Relaxed crystal structures

BeCdSi2P4 (I-42m), relaxed in r2SCAN:
{"group": "I-42m", "cell": {"a": 5.276, "c": 10.772}, "sites": [["Be", "2a", 0, 0, 0], ["Cd", "2b", 0, 0, 0.5], ["Si", "4d", 0, 0.5, 0.25], ["P", "8i", 0.2232, 0.2232, 0.1287]]}
